Relaxed structures from a DFT study of the threading edge (a-type) dislocation in ZnO (P63mc)

They can include metastable forms and reference structures, such as a clean host or a free molecule. Learned potentials proposed many of the starting structures, and made any amorphous part.

A clean dipole's atoms and cell (170 O and 170 Zn atoms), relaxed in r2SCAN:
340
Lattice="27.537 0 -0.0008 1.4788 28.0654 -0.0001 0 0 5.2113" pbc="T T T"
Zn 16.46 1.548 -0.001
Zn 19.824 1.488 0.001
Zn 13.027 1.727 0.001
Zn 26.658 1.7 0
Zn 2.613 1.935 0.004
Zn 9.563 1.958 0.004
Zn 6.094 2.18 0.004
Zn 4.225 4.739 0.003
Zn 7.946 4.768 0.004
Zn 12.449 21.873 -0.001
Zn 9.216 21.966 -0.001
Zn 21.312 23.998 0.003
Zn 17.763 24.268 0.009
Zn 24.875 24.297 0.009
Zn 14.315 24.499 0.004
Zn 28.354 24.533 0.004
Zn 4.227 24.69 0.001
Zn 7.584 24.731 0.001
Zn 10.932 24.668 0.002
Zn 19.62 26.822 0.001
Zn 22.996 26.824 0.001
Zn 16.156 27.031 0.005
Zn 26.485 27.035 0.004
Zn 2.437 27.26 0.004
Zn 12.697 27.257 0.005
Zn 5.886 27.451 0.003
Zn 9.269 27.45 0.003
Zn 4.607 7.994 0.054
Zn 7.543 8.016 0.062
O 4.711 7.923 1.892
O 7.424 7.943 1.899
O 27.613 10.143 1.95
O 2.99 10.574 1.925
O 9.145 10.618 1.929
O 6.066 10.843 1.912
O 19.804 12.663 1.947
O 22.916 12.682 1.945
O 25.966 12.929 1.944
O 1.387 13.309 1.94
O 10.724 13.378 1.946
O 4.458 13.563 1.936
O 7.649 13.582 1.939
O 21.341 15.429 1.925
O 18.298 15.633 1.936
O 24.376 15.677 1.932
O 27.339 16.085 1.943
O 2.873 16.317 1.949
O 19.881 18.343 1.898
O 22.769 18.364 1.895
O 16.946 18.792 1.947
O 25.689 18.867 1.943
O 18.875 21.521 1.95
O 23.759 21.556 1.946
O 16.462 1.527 1.993
O 19.825 1.467 1.992
O 23.199 1.505 1.992
O 13.028 1.703 1.993
O 26.659 1.669 1.992
O 2.613 1.904 1.999
O 9.564 1.932 2
O 6.094 2.155 2.01
O 18.159 4.239 1.983
O 21.487 4.218 1.983
O 14.82 4.333 1.986
O 24.843 4.277 1.984
O 0.729 4.43 1.99
O 11.423 4.496 1.991
O 4.226 4.702 2.006
O 7.943 4.735 2.009
O 19.818 7.013 1.971
O 23.054 7.027 1.969
O 16.595 7.09 1.971
O 26.275 7.141 1.967
O 13.4 7.242 1.97
O 1.898 7.351 1.961
O 10.254 7.428 1.965
O 21.391 9.827 1.959
O 18.24 9.88 1.96
O 24.535 9.915 1.956
O 15.132 10.054 1.961
O 12.073 10.265 1.956
O 16.736 12.861 1.951
O 13.71 13.114 1.954
O 15.303 15.96 1.951
O 12.279 16.177 1.954
O 6.036 16.401 1.952
O 9.202 16.352 1.953
O 13.881 18.981 1.96
O 1.247 19.08 1.957
O 10.775 19.128 1.963
O 4.411 19.187 1.962
O 7.604 19.201 1.963
O 15.654 21.726 1.967
O 26.998 21.786 1.965
O 2.703 21.919 1.971
O 12.452 21.869 1.972
O 5.963 21.979 1.973
O 9.218 21.96 1.974
O 21.312 23.962 2.022
O 17.765 24.243 2.001
O 24.874 24.267 1.999
O 14.315 24.48 1.988
O 28.355 24.507 1.987
O 4.227 24.67 1.986
O 7.585 24.715 1.986
O 10.933 24.652 1.986
O 19.623 26.797 2.002
O 22.996 26.796 2.002
O 16.159 27.005 1.996
O 26.484 27.002 1.994
O 2.436 27.229 1.993
O 12.7 27.233 1.993
O 5.883 27.427 1.996
O 9.272 27.429 1.996
Zn 18.133 0.629 2.608
Zn 21.516 0.628 2.608
Zn 14.705 0.822 2.61
Zn 24.965 0.819 2.609
Zn 0.917 1.044 2.61
Zn 11.246 1.048 2.61
Zn 4.406 1.255 2.607
Zn 7.782 1.257 2.608
Zn 19.817 3.348 2.606
Zn 16.47 3.411 2.607
Zn 23.175 3.388 2.606
Zn 26.585 3.545 2.609
Zn 13.087 3.58 2.61
Zn 2.527 3.782 2.615
Zn 9.639 3.811 2.615
Zn 6.09 4.081 2.609
Zn 18.186 6.113 2.605
Zn 21.44 6.092 2.604
Zn 24.697 6.15 2.603
Zn 14.954 6.206 2.605
Zn 0.398 6.287 2.599
Zn 11.752 6.355 2.599
Zn 3.655 6.527 2.578
Zn 8.509 6.567 2.581
Zn 19.801 8.877 2.6
Zn 22.991 8.892 2.598
Zn 16.632 8.956 2.6
Zn 26.153 9.004 2.593
Zn 13.525 9.109 2.595
Zn 1.714 9.216 2.568
Zn 10.454 9.295 2.571
Zn 4.635 9.685 2.553
Zn 7.516 9.707 2.556
Zn 18.209 11.734 2.594
Zn 21.367 11.682 2.592
Zn 24.523 11.769 2.588
Zn 15.135 11.916 2.59
Zn 27.588 12.004 2.575
Zn 12.112 12.132 2.58
Zn 3.013 12.409 2.576
Zn 9.114 12.453 2.58
Zn 6.059 12.655 2.583
Zn 19.758 14.504 2.585
Zn 22.938 14.523 2.582
Zn 16.69 14.715 2.584
Zn 26.001 14.782 2.576
Zn 13.706 14.98 2.583
Zn 1.42 15.162 2.583
Zn 10.68 15.228 2.588
Zn 4.479 15.404 2.592
Zn 7.604 15.423 2.594
Zn 21.335 17.237 2.579
Zn 18.256 17.466 2.577
Zn 24.411 17.509 2.573
Zn 15.337 17.827 2.585
Zn 27.317 17.946 2.583
Zn 12.279 18.034 2.592
Zn 2.861 18.169 2.594
Zn 9.169 18.203 2.597
Zn 6.011 18.253 2.597
Zn 17.147 20.653 2.596
Zn 25.499 20.726 2.594
Zn 14.009 20.84 2.593
Zn 1.119 20.936 2.594
Zn 4.347 21.047 2.597
Zn 10.812 20.988 2.597
Zn 7.586 21.062 2.599
Zn 19.457 23.311 2.61
Zn 23.177 23.34 2.608
Zn 15.98 23.57 2.598
Zn 26.672 23.628 2.597
Zn 12.584 23.733 2.598
Zn 2.559 23.784 2.598
Zn 5.916 23.846 2.601
Zn 9.245 23.827 2.602
Zn 21.309 25.899 2.609
Zn 17.839 26.122 2.61
Zn 24.789 26.144 2.609
Zn 14.375 26.352 2.607
Zn 28.281 26.379 2.606
Zn 4.203 26.549 2.605
Zn 10.942 26.531 2.605
Zn 7.578 26.591 2.607
Zn 19.859 20.063 2.667
Zn 22.796 20.085 2.66
O 1.713 9.211 4.549
O 4.633 9.715 4.501
O 7.521 9.736 4.504
O 27.6 11.993 4.549
O 3.026 12.402 4.538
O 9.104 12.446 4.542
O 6.061 12.65 4.531
O 19.753 14.497 4.544
O 22.944 14.515 4.542
O 26.015 14.769 4.545
O 21.336 17.236 4.517
O 18.258 17.461 4.534
O 24.412 17.505 4.53
O 19.979 20.137 4.503
O 22.691 20.156 4.497
O 18.13 0.65 4.602
O 21.518 0.651 4.601
O 14.702 0.846 4.599
O 24.966 0.85 4.598
O 0.918 1.077 4.601
O 11.243 1.074 4.601
O 4.407 1.283 4.608
O 7.779 1.282 4.608
O 16.469 3.427 4.592
O 19.816 3.364 4.591
O 23.174 3.409 4.591
O 13.087 3.6 4.594
O 26.584 3.572 4.592
O 2.528 3.812 4.606
O 9.637 3.836 4.607
O 6.09 4.117 4.628
O 18.184 6.119 4.579
O 21.439 6.1 4.578
O 14.95 6.21 4.577
O 24.699 6.16 4.576
O 0.404 6.292 4.571
O 11.748 6.354 4.573
O 3.643 6.523 4.551
O 8.527 6.559 4.556
O 19.798 8.877 4.569
O 22.991 8.892 4.567
O 16.627 8.951 4.568
O 26.155 8.999 4.561
O 13.521 9.099 4.565
O 10.456 9.287 4.553
O 18.201 11.728 4.559
O 21.366 11.678 4.557
O 24.529 11.762 4.554
O 15.123 11.903 4.56
O 12.1 12.12 4.557
O 16.678 14.702 4.551
O 13.692 14.966 4.559
O 1.436 15.15 4.551
O 10.667 15.218 4.557
O 4.486 15.397 4.551
O 7.599 15.416 4.553
O 15.33 17.815 4.561
O 27.327 17.936 4.556
O 12.27 18.026 4.567
O 2.867 18.164 4.563
O 9.162 18.199 4.567
O 6.011 18.252 4.565
O 17.148 20.651 4.57
O 25.504 20.727 4.566
O 14.002 20.838 4.576
O 1.127 20.938 4.573
O 10.807 20.989 4.577
O 4.348 21.052 4.576
O 7.584 21.066 4.577
O 19.459 23.344 4.614
O 23.176 23.377 4.612
O 15.979 23.584 4.597
O 26.673 23.648 4.594
O 12.582 23.746 4.592
O 2.559 23.801 4.591
O 9.243 23.84 4.59
O 5.915 23.861 4.589
O 21.308 25.924 4.615
O 17.837 26.148 4.605
O 24.79 26.175 4.604
O 14.374 26.377 4.599
O 28.28 26.41 4.598
O 4.203 26.574 4.599
O 7.577 26.612 4.598
O 10.94 26.552 4.599
Zn 23.199 1.53 5.21
Zn 21.485 4.233 5.206
Zn 14.818 4.346 5.203
Zn 18.157 4.252 5.207
Zn 24.843 4.295 5.203
Zn 0.73 4.45 5.203
Zn 11.422 4.51 5.203
Zn 19.816 7.017 5.204
Zn 23.055 7.032 5.202
Zn 16.59 7.091 5.202
Zn 26.283 7.142 5.198
Zn 13.393 7.239 5.199
Zn 1.903 7.353 5.2
Zn 10.256 7.426 5.202
Zn 21.391 9.826 5.202
Zn 18.234 9.876 5.202
Zn 24.542 9.91 5.199
Zn 15.123 10.046 5.197
Zn 27.622 10.132 5.189
Zn 12.066 10.252 5.191
Zn 2.991 10.569 5.179
Zn 9.147 10.614 5.183
Zn 6.067 10.842 5.184
Zn 19.798 12.657 5.199
Zn 22.923 12.675 5.197
Zn 16.722 12.851 5.194
Zn 25.982 12.916 5.188
Zn 13.696 13.1 5.189
Zn 1.401 13.297 5.183
Zn 10.712 13.365 5.19
Zn 4.464 13.556 5.188
Zn 7.644 13.575 5.191
Zn 21.343 15.424 5.189
Zn 18.288 15.627 5.185
Zn 24.389 15.669 5.181
Zn 15.291 15.947 5.185
Zn 27.352 16.074 5.181
Zn 12.267 16.164 5.196
Zn 2.88 16.31 5.195
Zn 9.193 16.345 5.2
Zn 6.035 16.397 5.198
Zn 19.886 18.373 5.161
Zn 22.767 18.394 5.158
Zn 16.948 18.784 5.177
Zn 25.688 18.863 5.173
Zn 13.877 18.97 5.201
Zn 1.249 19.075 5.2
Zn 10.77 19.124 5.206
Zn 4.411 19.187 5.205
Zn 7.601 19.202 5.206
Zn 18.893 21.513 5.186
Zn 23.747 21.552 5.183
Zn 15.65 21.725 5.205
Zn 27.004 21.792 5.204
Zn 2.705 21.929 5.209
Zn 5.962 21.987 5.21

A clean dipole's atoms and cell (170 O and 170 Zn atoms), relaxed in r2SCAN:
340
Lattice="27.3351 0 0 1.646 28.0585 -0.0001 0 0 5.2113" pbc="T T T"
Zn 21.318 14.102 0
Zn 21.329 19.673 0.173
O 3.356 8.876 1.949
O 9.129 9.229 1.94
O 6.189 9.265 1.933
O 4.569 11.998 1.942
O 10.747 11.973 1.946
O 7.669 12.121 1.949
O 24.361 14.243 1.95
O 22.806 17.018 1.943
O 19.834 17.053 1.948
O 25.759 17.335 1.947
O 18.573 20.189 1.948
O 24.063 20.161 1.942
O 19.636 0.175 1.983
O 23.017 0.198 1.981
O 16.257 0.254 1.982
O 26.45 0.328 1.978
O 12.832 0.44 1.983
O 2.57 0.511 1.98
O 9.403 0.63 1.987
O 6.004 0.655 1.986
O 17.96 2.923 1.978
O 21.327 2.892 1.977
O 24.71 2.942 1.975
O 14.576 3.036 1.979
O 0.8 3.077 1.976
O 11.146 3.241 1.984
O 4.257 3.285 1.983
O 7.702 3.454 1.998
O 19.666 5.639 1.972
O 22.996 5.641 1.971
O 16.334 5.713 1.972
O 26.348 5.72 1.97
O 2.41 5.887 1.97
O 12.969 5.863 1.973
O 9.528 6.146 1.986
O 5.874 6.195 1.986
O 21.327 8.44 1.965
O 18.147 8.493 1.964
O 24.511 8.491 1.962
O 15.013 8.64 1.962
O 27.652 8.643 1.958
O 11.971 8.851 1.954
O 19.772 11.306 1.96
O 22.874 11.3 1.959
O 25.946 11.448 1.956
O 16.706 11.458 1.959
O 1.621 11.695 1.951
O 13.694 11.686 1.955
O 21.319 14.127 1.954
O 18.283 14.266 1.953
O 15.289 14.524 1.954
O 27.353 14.518 1.95
O 3.011 14.775 1.95
O 12.298 14.763 1.953
O 6.095 14.923 1.954
O 9.229 14.917 1.956
O 16.877 17.357 1.951
O 1.433 17.572 1.954
O 13.868 17.572 1.957
O 4.517 17.718 1.958
O 10.794 17.715 1.96
O 7.657 17.765 1.961
O 21.339 19.997 2.006
O 15.558 20.367 1.955
O 27.063 20.351 1.951
O 2.854 20.478 1.958
O 6.047 20.547 1.962
O 9.257 20.55 1.964
O 12.441 20.486 1.961
O 21.278 22.736 1.998
O 17.783 22.926 1.981
O 24.78 22.882 1.98
O 14.357 23.132 1.974
O 28.236 23.089 1.971
O 4.293 23.226 1.971
O 10.994 23.249 1.973
O 7.648 23.28 1.972
O 19.595 25.529 1.988
O 22.969 25.506 1.987
O 26.407 25.641 1.98
O 16.163 25.711 1.982
O 2.527 25.825 1.977
O 12.736 25.903 1.98
O 5.951 25.961 1.978
O 9.343 25.988 1.98
Zn 23.053 21.819 2.542
Zn 19.491 21.883 2.549
Zn 16.243 2.138 2.596
Zn 19.636 2.055 2.597
Zn 23.029 2.08 2.596
Zn 26.452 2.21 2.595
Zn 12.817 2.328 2.596
Zn 2.573 2.397 2.595
Zn 6.014 2.55 2.598
Zn 9.38 2.526 2.598
Zn 17.983 4.795 2.597
Zn 21.331 4.764 2.597
Zn 24.689 4.816 2.595
Zn 14.62 4.91 2.595
Zn 0.745 4.951 2.593
Zn 11.198 5.117 2.598
Zn 4.195 5.159 2.598
Zn 7.697 5.361 2.602
Zn 19.721 7.503 2.602
Zn 22.934 7.505 2.6
Zn 16.535 7.57 2.601
Zn 26.129 7.577 2.598
Zn 1.922 7.707 2.594
Zn 13.416 7.691 2.597
Zn 4.931 7.9 2.593
Zn 10.396 7.871 2.596
Zn 18.189 10.348 2.602
Zn 21.322 10.295 2.603
Zn 24.459 10.345 2.6
Zn 15.118 10.495 2.597
Zn 27.539 10.496 2.595
Zn 3.212 10.726 2.585
Zn 12.11 10.704 2.588
Zn 6.151 11.092 2.602
Zn 9.167 11.061 2.605
Zn 19.755 13.15 2.6
Zn 22.879 13.144 2.599
Zn 16.694 13.309 2.594
Zn 25.954 13.298 2.592
Zn 13.702 13.543 2.589
Zn 1.611 13.551 2.586
Zn 4.6 13.838 2.596
Zn 10.712 13.815 2.598
Zn 7.66 13.957 2.605
Zn 21.31 15.955 2.601
Zn 18.245 16.108 2.591
Zn 24.397 16.081 2.589
Zn 15.289 16.381 2.59
Zn 27.353 16.374 2.587
Zn 3.024 16.625 2.595
Zn 12.281 16.614 2.597
Zn 6.101 16.772 2.601
Zn 9.21 16.766 2.602
Zn 22.781 18.835 2.598
Zn 19.868 18.877 2.604
Zn 16.997 19.213 2.589
Zn 25.635 19.188 2.585
Zn 1.329 19.429 2.59
Zn 13.963 19.429 2.593
Zn 4.468 19.576 2.594
Zn 7.652 19.624 2.597
Zn 10.832 19.572 2.596
Zn 16.026 22.191 2.57
Zn 26.55 22.165 2.564
Zn 2.625 22.334 2.581
Zn 12.65 22.342 2.585
Zn 5.982 22.412 2.589
Zn 9.314 22.414 2.591
Zn 21.278 24.621 2.591
Zn 17.837 24.798 2.588
Zn 24.718 24.751 2.587
Zn 14.405 25.006 2.591
Zn 28.177 24.96 2.588
Zn 4.27 25.1 2.591
Zn 11.019 25.122 2.595
Zn 7.653 25.153 2.595
Zn 19.576 27.418 2.595
Zn 22.976 27.392 2.595
Zn 26.408 27.524 2.594
Zn 16.148 27.597 2.594
Zn 2.53 27.707 2.593
Zn 5.964 27.844 2.595
Zn 12.722 27.788 2.596
Zn 9.344 27.869 2.599
Zn 7.647 8.385 2.778
O 4.913 7.899 4.548
O 6.171 11.041 4.549
O 24.408 16.062 4.548
O 19.848 18.828 4.546
O 22.788 18.794 4.539
O 19.636 2.07 4.586
O 23.028 2.098 4.584
O 16.243 2.154 4.586
O 26.452 2.234 4.582
O 12.816 2.345 4.588
O 2.573 2.418 4.586
O 9.384 2.529 4.594
O 6.01 2.553 4.593
O 17.985 4.808 4.579
O 21.331 4.778 4.578
O 24.686 4.833 4.576
O 14.622 4.924 4.58
O 0.743 4.97 4.576
O 11.196 5.132 4.587
O 4.2 5.178 4.585
O 7.702 5.322 4.604
O 19.722 7.508 4.569
O 22.931 7.512 4.568
O 16.537 7.572 4.567
O 26.124 7.582 4.563
O 1.915 7.708 4.556
O 13.419 7.69 4.561
O 10.404 7.868 4.554
O 7.637 8.06 4.611
O 18.185 10.342 4.566
O 21.321 10.293 4.567
O 24.461 10.341 4.564
O 15.11 10.485 4.563
O 27.545 10.489 4.56
O 3.218 10.726 4.552
O 12.1 10.7 4.557
O 9.143 11.004 4.554
O 19.749 13.141 4.562
O 22.883 13.136 4.561
O 16.68 13.294 4.559
O 25.967 13.285 4.556
O 1.624 13.542 4.556
O 13.688 13.532 4.559
O 4.616 13.817 4.555
O 10.694 13.791 4.559
O 7.659 13.931 4.559
O 21.309 15.937 4.555
O 18.23 16.084 4.552
O 15.283 16.37 4.56
O 27.356 16.366 4.557
O 3.032 16.612 4.561
O 12.272 16.598 4.564
O 6.104 16.759 4.564
O 9.205 16.752 4.565
O 17.006 19.206 4.56
O 25.621 19.185 4.555
O 1.326 19.417 4.564
O 13.965 19.417 4.567
O 4.467 19.569 4.568
O 7.651 19.618 4.57
O 10.832 19.564 4.57
O 19.451 21.911 4.592
O 23.106 21.866 4.592
O 16.01 22.194 4.579
O 26.57 22.173 4.576
O 2.631 22.339 4.575
O 12.645 22.345 4.578
O 5.983 22.418 4.577
O 9.313 22.419 4.578
O 21.277 24.604 4.604
O 17.833 24.816 4.59
O 24.723 24.775 4.589
O 14.403 25.021 4.584
O 28.179 24.982 4.582
O 4.27 25.117 4.581
O 11.019 25.135 4.583
O 7.652 25.167 4.583
O 19.576 27.427 4.592
O 22.975 27.403 4.592
O 26.409 27.549 4.586
O 16.147 27.616 4.588
O 2.53 27.732 4.584
O 12.722 27.803 4.588
O 5.962 27.86 4.586
O 9.343 27.882 4.589
Zn 5.927 6.242 5.147
Zn 19.636 0.189 5.205
Zn 23.015 0.215 5.201
Zn 16.257 0.269 5.201
Zn 26.45 0.353 5.199
Zn 2.571 0.536 5.199
Zn 12.831 0.459 5.2
Zn 9.404 0.64 5.201
Zn 6.003 0.666 5.201
Zn 17.96 2.936 5.2
Zn 21.326 2.906 5.201
Zn 24.709 2.959 5.197
Zn 0.803 3.099 5.194
Zn 14.574 3.051 5.197
Zn 4.262 3.309 5.193
Zn 11.143 3.26 5.194
Zn 7.701 3.437 5.197
Zn 19.665 5.643 5.197
Zn 22.997 5.647 5.195
Zn 16.329 5.715 5.191
Zn 26.354 5.726 5.186
Zn 2.43 5.895 5.169
Zn 12.953 5.866 5.176
Zn 9.489 6.173 5.155
Zn 21.326 8.434 5.203
Zn 18.146 8.485 5.202
Zn 24.511 8.483 5.199
Zn 15.015 8.627 5.198
Zn 27.649 8.631 5.195
Zn 11.98 8.843 5.194
Zn 3.342 8.872 5.191
Zn 6.196 9.224 5.203
Zn 9.108 9.18 5.209
Zn 19.768 11.292 5.208
Zn 22.877 11.287 5.207
Zn 16.696 11.443 5.202
Zn 25.954 11.435 5.201
Zn 1.624 11.687 5.193
Zn 13.688 11.675 5.196
Zn 10.732 11.949 5.197
Zn 4.581 11.979 5.194
Zn 7.668 12.103 5.206
Zn 18.265 14.242 5.204
Zn 24.377 14.222 5.202
Zn 15.275 14.513 5.195
Zn 27.366 14.51 5.192
Zn 12.283 14.747 5.2
Zn 3.023 14.763 5.197
Zn 6.099 14.915 5.205
Zn 9.223 14.908 5.206
Zn 19.81 16.996 5.21
Zn 22.826 16.968 5.207
Zn 25.765 17.335 5.191
Zn 16.867 17.353 5.194
Zn 1.438 17.564 5.2
Zn 13.86 17.562 5.203
Zn 4.52 17.715 5.206
Zn 10.789 17.71 5.208
Zn 7.656 17.764 5.208
Zn 18.581 20.187 5.202
Zn 24.046 20.159 5.199
Zn 15.562 20.366 5.203
Zn 27.056 20.353 5.2
Zn 2.85 20.483 5.204
Zn 12.443 20.487 5.206
Zn 6.045 20.554 5.206
Zn 9.257 20.555 5.207
Zn 21.282 22.698 5.208
Zn 17.781 22.941 5.204
Zn 24.784 22.9 5.204
Zn 14.359 23.146 5.201
Zn 28.234 23.109 5.199
Zn 4.29 23.243 5.201
Zn 7.648 23.295 5.203
Zn 10.996 23.262 5.203
Zn 19.599 25.532 5.204
Zn 22.966 25.509 5.204
Zn 16.162 25.729 5.202
Zn 26.407 25.663 5.201
Zn 2.527 25.85 5.2
Zn 12.736 25.919 5.202
Zn 5.951 25.979 5.201
Zn 9.343 26.003 5.203
